Relaxed surfaces of CaRh2O4 (Fd-3m)

Miller indices refer to the conventional cell with roughly a = 8.9 Å. A slab's termination, or an adsorbate's site, needn't be the most stable one. Unless it was free, the lattice is the bulk crystal's, which may come from another functional.

A (100) slab (12 Ca, 48 O and 24 Rh atoms), relaxed in r2SCAN:
84
Lattice="8.8693 0 0 0 8.8693 0 0 0 28.324" pbc="T T F"
O 4.143 1.973 8.54
O 6.949 4.778 8.542
O 2.305 0.135 8.601
O 8.787 6.616 8.601
Rh 4.383 0.027 8.689
Ca 8.809 0.113 8.729
Rh 2.197 2.212 8.69
Rh 0.025 4.538 8.689
Ca 2.283 6.638 8.728
Rh 6.709 6.724 8.69
O 0.103 2.454 8.774
O 2.12 4.297 8.773
O 4.624 6.802 8.774
O 6.467 8.818 8.773
Ca 5.545 3.376 9.5
O 1.984 2.421 10.639
O 0.238 4.331 10.638
O 6.5 6.938 10.639
O 4.59 8.683 10.638
Rh 6.622 0.096 10.83
Rh 8.825 2.299 10.83
Rh 2.265 4.453 10.83
Rh 4.468 6.656 10.83
O 8.652 0.269 10.976
O 6.774 2.148 10.992
O 4.317 4.605 10.992
O 2.438 6.483 10.975
Ca 3.291 1.121 11.87
Ca 7.801 5.631 11.87
O 6.81 0.24 12.88
O 8.682 2.111 12.88
O 2.408 4.642 12.881
O 4.279 6.514 12.88
Rh 8.862 0.059 13.024
Rh 6.638 2.284 13.044
Rh 4.452 4.47 13.045
Rh 2.227 6.694 13.024
O 4.586 2.418 13.208
O 6.504 4.336 13.208
O 0.176 6.877 13.194
O 2.044 8.746 13.194
Ca 1.11 3.377 14.141
Ca 5.545 7.811 14.141
O 6.479 2.443 15.087
O 4.61 4.312 15.088
O 2.069 6.853 15.073
O 0.151 8.771 15.074
Rh 2.203 0.035 15.237
Rh 0.018 6.719 15.237
Rh 4.428 2.26 15.257
Rh 6.662 4.494 15.257
O 4.247 0.208 15.401
O 2.375 2.079 15.401
O 8.714 4.675 15.401
O 6.843 6.546 15.401
Ca 7.724 1.198 16.411
Ca 3.364 5.558 16.411
O 2.339 0.171 17.289
O 4.217 2.05 17.306
O 6.872 4.705 17.306
O 8.751 6.583 17.289
Rh 4.39 0.02 17.451
Rh 2.187 2.222 17.452
Rh 0.033 4.531 17.451
Rh 6.7 6.735 17.452
O 0.155 2.504 17.643
O 2.065 4.249 17.643
O 4.673 6.857 17.643
O 6.418 8.767 17.643
Ca 1.109 7.813 18.781
O 2.031 2.368 19.508
O 0.189 4.385 19.508
O 6.554 6.89 19.508
O 4.537 8.733 19.508
Rh 6.631 0.106 19.592
Ca 4.373 2.204 19.553
Rh 8.816 2.291 19.592
Rh 2.273 4.463 19.592
Ca 6.717 4.549 19.553
Rh 4.459 6.649 19.592
O 8.577 0.345 19.742
O 6.738 2.183 19.681
O 4.351 4.571 19.68
O 2.513 6.409 19.737

A (100) slab (6 Ca, 24 O and 12 Rh atoms), relaxed in r2SCAN with the first 14 atoms held:
42
Lattice="6.2716 0 0 0 6.2716 0 0 0 27.3846" pbc="T T F"
Ca 1.568 3.136 11.945
O 4.704 1.328 12.884
O 4.704 4.943 12.884
Rh 0 0 13.053
Rh 3.136 0 13.053
O 1.568 1.328 13.223
O 1.568 4.943 13.223
Ca 4.704 3.136 14.162
O 0.239 0 15.101
O 2.896 0 15.101
Rh 1.568 1.568 15.271
Rh 1.568 4.704 15.271
O 0.239 3.136 15.44
O 2.896 3.136 15.44
O 1.568 1.758 8.571
Rh 0.034 3.136 8.646
Rh 3.102 3.136 8.647
O 1.568 4.514 8.571
Ca 0.061 0 8.809
Ca 3.075 0 8.809
O 4.704 1.709 8.753
O 4.704 4.562 8.753
O 3.417 3.136 10.701
O 5.991 3.136 10.701
Rh 4.704 1.564 10.86
Rh 4.704 4.708 10.86
O 3.373 0 11.003
O 6.034 0 11.003
Ca 4.703 0 16.413
O 1.568 1.793 17.323
O 1.568 4.478 17.323
Rh 0.017 3.136 17.501
Rh 3.119 3.136 17.501
O 4.704 1.83 17.662
O 4.704 4.442 17.662
Ca 1.568 0 18.793
O 3.428 3.136 19.498
O 5.981 3.136 19.498
Rh 4.704 1.562 19.617
Rh 4.704 4.709 19.617
O 3.494 0 19.774
O 5.914 0 19.776
